Relaxed structures: Fm-3m ScS(100) on F-43m ZnS(100)

2 cells of ScS(100) on 2 of ZnS(100), with [010] along [001]; the film is strained by +3.2% and +3.2% in the plane and −0.8% along its normal. The learned potential PET-MAD placed the film on the substrate, for up to three pairs of terminations. DFT then relaxed up to 6 Å on each side of the interface, with the rest of the substrate held and the rest of the film rigid, and the same atoms of each slab alone.

The interface (24 S, 10 Sc and 14 Zn atoms), relaxed in r2SCAN+rVV10:
48
Lattice="3.7975 3.7975 0 -3.7975 3.7975 0 0 0 43.2" pbc="T T F"
Zn 1.893 1.901 6.901
S -0.215 1.901 7.102
S 0.205 5.699 7.097
Zn -0.002 0.001 8.488
Zn -0.002 3.801 8.488
S -1.901 3.815 9.84
S 1.896 3.783 9.838
Zn -1.898 1.899 11.178
Zn 1.899 1.901 11.2
S 0 1.899 12.522
S 0 5.696 12.522
Zn 0 0 13.864
Zn 0 3.797 13.864
S -1.899 3.798 15.207
S 1.899 3.797 15.207
Zn -1.899 1.899 16.55
Zn 1.899 1.899 16.55
S 0 1.899 17.892
S 0 5.696 17.892
Zn -3.795 3.797 19.24
Zn 0.003 3.797 19.224
S -1.883 3.796 20.574
S 1.889 3.796 20.575
Zn -1.894 1.897 21.922
Zn -1.894 5.694 21.922
S 0.005 1.712 23.266
S 0.005 5.879 23.266
Zn 0.006 3.795 23.992
S -1.818 3.795 25.842
S 1.831 3.795 25.842
Sc 0.006 1.738 25.996
Sc 0.006 5.852 25.996
S 0.007 1.887 28.517
Sc -1.88 3.795 28.457
Sc 1.894 3.795 28.457
S 0.007 5.703 28.517
Sc 0.007 1.896 31.065
S -1.892 3.794 31.065
S 1.906 3.794 31.065
Sc 0.007 5.693 31.065
S 0.008 1.893 33.595
S 0.008 5.691 33.595
Sc -1.887 3.794 33.662
Sc 1.911 3.794 33.662
Sc 0.009 1.892 36.045
Sc 0.009 5.69 36.045
S -1.889 3.791 36.316
S 1.909 3.791 36.316

The strained slab of Fm-3m ScS(100) alone (10 S and 10 Sc atoms), relaxed in r2SCAN+rVV10:
20
Lattice="3.7975 3.7975 0 -3.7975 3.7975 0 0 0 24" pbc="T T F"
S -1.888 3.795 6.713
S 1.91 3.796 6.713
Sc 0.011 1.896 7.022
Sc 0.011 5.694 7.022
Sc -1.887 3.799 9.387
Sc 1.91 3.795 9.387
S 0.009 1.898 9.474
S 0.011 5.695 9.474
Sc 0.009 1.9 12.003
S -1.89 3.798 12.003
S 1.907 3.798 12.003
Sc 0.009 5.697 12.003
S 0.009 1.897 14.533
S 0.009 5.694 14.533
Sc -1.885 3.798 14.6
Sc 1.912 3.798 14.6
Sc 0.011 1.896 16.983
Sc 0.011 5.693 16.983
S -1.887 3.795 17.254
S 1.91 3.795 17.254

The interface (24 S, 10 Sc and 14 Zn atoms), relaxed in r2SCAN+rVV10:
48
Lattice="3.7975 3.7975 0 -3.7975 3.7975 0 0 0 44.8" pbc="T T F"
S -0.004 1.899 6.652
Zn -0.004 0.452 8.261
Zn -0.002 3.349 8.26
S -1.901 3.801 9.523
S 1.893 3.801 9.525
Zn -1.876 5.699 10.877
Zn 1.87 5.699 10.879
S -0.003 1.899 12.205
S -0.003 5.697 12.234
Zn 0 0 13.56
Zn 0 3.797 13.56
S -1.899 3.798 14.903
S 1.899 3.797 14.903
Zn -1.899 1.899 16.245
Zn 1.899 1.899 16.245
S 0 1.899 17.588
S 0 5.696 17.588
Zn 0 0 18.93
Zn 0 3.797 18.93
S -1.908 3.797 20.263
S 1.906 3.797 20.28
Zn 1.883 1.887 21.62
Zn 1.882 5.708 21.621
S -0.013 2.035 22.97
S -0.013 5.562 22.972
Zn -3.65 3.799 23.881
Zn 0.454 3.799 24.736
S -1.948 3.794 25.349
Sc 1.46 3.809 27.482
Sc -2.343 3.808 27.615
S -0.418 1.883 27.771
S -0.421 5.733 27.768
Sc -0.419 1.904 30.34
S -2.315 3.809 30.314
S 1.466 3.81 30.25
Sc -0.419 5.715 30.339
S -0.432 1.91 32.901
Sc -2.33 3.809 32.901
Sc 1.467 3.809 32.901
S -0.432 5.707 32.901
S -2.33 3.806 35.432
S 1.468 3.806 35.432
Sc -0.426 1.91 35.498
Sc -0.426 5.708 35.498
Sc -2.328 3.805 37.881
Sc 1.47 3.805 37.881
S -0.429 1.907 38.152
S -0.429 5.704 38.152
